Relaxed structures: InAs/AlSb on In0.75Ga0.25As(110)

Each layer is strained to the substrate's lattice, and an alloy is one quasirandom cell.

A superlattice of the two layers (Al8As8In8Sb8), relaxed in r2SCAN:
32
Lattice="4.2264 0 0 0 5.977 0 0 0 35.2625" pbc="T T T"
As 2.113 4.367 1.04
In 0 5.902 1.104
In 2.113 2.905 3.236
As 0 1.377 3.283
As 2.113 4.365 5.427
In 0 5.897 5.464
As 0 1.381 7.646
In 2.113 2.912 7.62
As 2.113 4.369 9.807
In 0 5.901 9.833
As 0 1.376 12.025
In 2.113 2.909 11.988
As 2.113 4.366 14.169
In 0 5.894 14.216
In 2.113 2.913 16.349
As 0 1.379 16.412
Al 0 0.129 18.509
Sb 2.113 4.565 18.61
Sb 0 1.56 20.759
Al 2.113 3.111 20.817
Al 0 0.123 22.996
Sb 2.113 4.552 23.037
Sb 0 1.56 25.229
Al 2.113 3.108 25.259
Al 0 0.12 27.456
Sb 2.113 4.549 27.486
Sb 0 1.564 29.678
Al 2.113 3.112 29.719
Al 0 0.122 31.898
Sb 2.113 4.549 31.956
Sb 0 1.577 34.104
Al 2.113 3.118 34.206
